Relaxed crystal structures

Ba3B2Se6 (R-3c), relaxed in r2SCAN:
{"group": "R-3c", "cell": {"a": 11.886, "c": 16.426}, "sites": [["Ba", "18e", 0.3674, 0, 0.25], ["B", "12c", 0, 0, 0.1118], ["Se", "36f", 0.0167, 0.173, 0.3898]]}

Si3B2N6 (R-3c), relaxed in r2SCAN:
{"group": "R-3c", "cell": {"a": 7.337, "c": 13.237}, "sites": [["Si", "18e", 0.34, 0, 0.25], ["B", "12c", 0, 0, 0.3333], ["N", "36f", 0.2274, 0.1061, 0.3356]]}

Ba3B2Te6 (R-3c), relaxed in r2SCAN:
{"group": "R-3c", "cell": {"a": 12.838, "c": 17.334}, "sites": [["Ba", "18e", 0.3757, 0, 0.25], ["B", "12c", 0, 0, 0.1125], ["Te", "36f", 0.0223, 0.1797, 0.3891]]}

B2Te3S6 (R-3c), relaxed in r2SCAN:
{"group": "R-3c", "cell": {"a": 10.843, "c": 19.753}, "sites": [["Te", "18e", 0.4284, 0, 0.25], ["B", "12c", 0, 0, 0.3798], ["S", "36f", 0.1653, -0.0017, 0.3764]]}

Na2B6Se3 (R-3c), relaxed in r2SCAN:
{"group": "R-3c", "cell": {"a": 7.594, "c": 21.33}, "sites": [["Se", "18e", 0.2973, 0, 0.25], ["Na", "12c", 0, 0, 0.158], ["B", "36f", 0.1299, 0.131, 0.0331]]}

Mg3B2Te6 (R-3c), relaxed in r2SCAN:
{"group": "R-3c", "cell": {"a": 11.734, "c": 19.371}, "sites": [["Mg", "18e", 0.3126, 0, 0.25], ["B", "12c", 0, 0, 0.3387], ["Te", "36f", 0.2116, 0.105, 0.3478]]}
